Relaxed structures: Fm-3m CaS(100) on Pm-3m KMgH3(100)

2 cells of CaS(100) on 2 of KMgH3(100), with [010] along [011]; the film is strained by −1.1% and −1.1% in the plane and +0.6% along its normal. The learned potential PET-MAD placed the film on the substrate, for up to three pairs of terminations. DFT then relaxed up to 6 Å on each side of the interface, with the rest of the substrate held and the rest of the film rigid, and the same atoms of each slab alone.

The interface (14 Ca, 30 H, 10 K, 10 Mg and 14 S atoms), relaxed in r2SCAN+rVV10:
78
Lattice="3.9735 3.9735 0 -3.9735 3.9735 0 0 0 53.76" pbc="T T F"
H 1.977 1.982 6.961
K -0.002 7.941 7.022
Mg -1.986 5.955 8.836
H -0.066 1.938 8.988
H -2.037 3.908 8.992
H 2.034 4.033 8.989
H 0.061 6.008 8.989
Mg 1.986 5.956 9.201
H 1.984 1.985 10.942
K -0.003 3.971 10.938
K 0 7.946 10.976
H 1.984 5.961 11.059
Mg -1.987 1.987 12.97
H 0 1.987 12.97
Mg 1.987 1.987 12.97
H -1.987 3.974 12.97
H 1.987 3.973 12.97
H 0 5.96 12.97
K 0 0 14.957
H -1.987 1.987 14.957
H 1.987 1.987 14.957
K 0 3.974 14.957
Mg -1.987 1.987 16.944
H 0 1.987 16.944
Mg 1.987 1.987 16.944
H -1.987 3.974 16.944
H 1.987 3.973 16.944
H 0 5.96 16.944
K 0 0 18.93
H -1.987 1.987 18.93
H 1.987 1.987 18.93
K 0 3.974 18.93
Mg -1.987 1.987 20.917
H 0 1.987 20.917
Mg 1.987 1.987 20.917
H -1.987 3.974 20.917
H 1.987 3.973 20.917
H 0 5.96 20.917
H 1.986 1.99 22.832
K -0.002 3.976 22.898
K 0 0.002 22.956
H -1.988 1.988 22.952
Mg 1.986 1.991 24.686
H 0.052 2.031 24.905
H 1.946 3.925 24.905
H -1.947 4.03 24.901
H -0.054 5.925 24.903
Mg -1.988 1.991 25.053
K -0.002 3.978 26.739
H -1.992 1.998 27
Ca -1.998 2.005 29.525
S -0.011 0.019 29.62
S -0.011 3.992 29.711
Ca 1.976 2.005 29.854
Ca -0.012 0.02 32.498
S -1.999 2.007 32.496
Ca -0.012 3.993 32.544
S 1.975 2.007 32.566
S -0.012 0.02 35.375
Ca -1.999 2.007 35.375
Ca 1.974 2.007 35.375
S -0.012 3.993 35.375
Ca -0.012 0.02 38.235
S -1.999 2.007 38.235
S 1.974 2.007 38.235
Ca -0.012 3.993 38.235
S -0.012 0.02 41.096
Ca -1.999 2.007 41.096
Ca 1.974 2.007 41.096
S -0.012 3.993 41.096
S -1.999 2.006 43.927
S 1.975 2.006 43.927
Ca -0.011 0.018 43.963
Ca -0.011 3.992 43.963
Ca -1.996 2.004 46.733
Ca 1.977 2.004 46.733
S -0.009 0.018 46.815
S -0.009 3.991 46.815

The strained slab of Fm-3m CaS(100) alone (14 Ca and 14 S atoms), relaxed in r2SCAN+rVV10:
28
Lattice="3.9735 3.9735 0 -3.9735 3.9735 0 0 0 30.24" pbc="T T F"
S -0.012 0.023 6.539
S -0.012 3.997 6.539
Ca -1.998 2.01 6.633
Ca 1.975 2.01 6.633
Ca -0.012 0.024 9.4
S -1.999 2.011 9.422
S 1.974 2.011 9.422
Ca -0.012 3.997 9.4
S -0.013 0.025 12.26
Ca -2 2.012 12.26
Ca 1.974 2.012 12.26
S -0.013 3.998 12.26
Ca -0.013 0.025 15.121
S -2 2.012 15.121
S 1.974 2.012 15.121
Ca -0.013 3.998 15.121
S -0.013 0.025 17.981
Ca -2 2.012 17.981
Ca 1.974 2.012 17.981
S -0.013 3.998 17.981
Ca -0.012 0.024 20.848
S -1.999 2.011 20.813
S 1.974 2.011 20.813
Ca -0.012 3.997 20.848
Ca -1.996 2.009 23.619
Ca 1.977 2.009 23.619
S -0.01 0.023 23.7
S -0.01 3.996 23.7
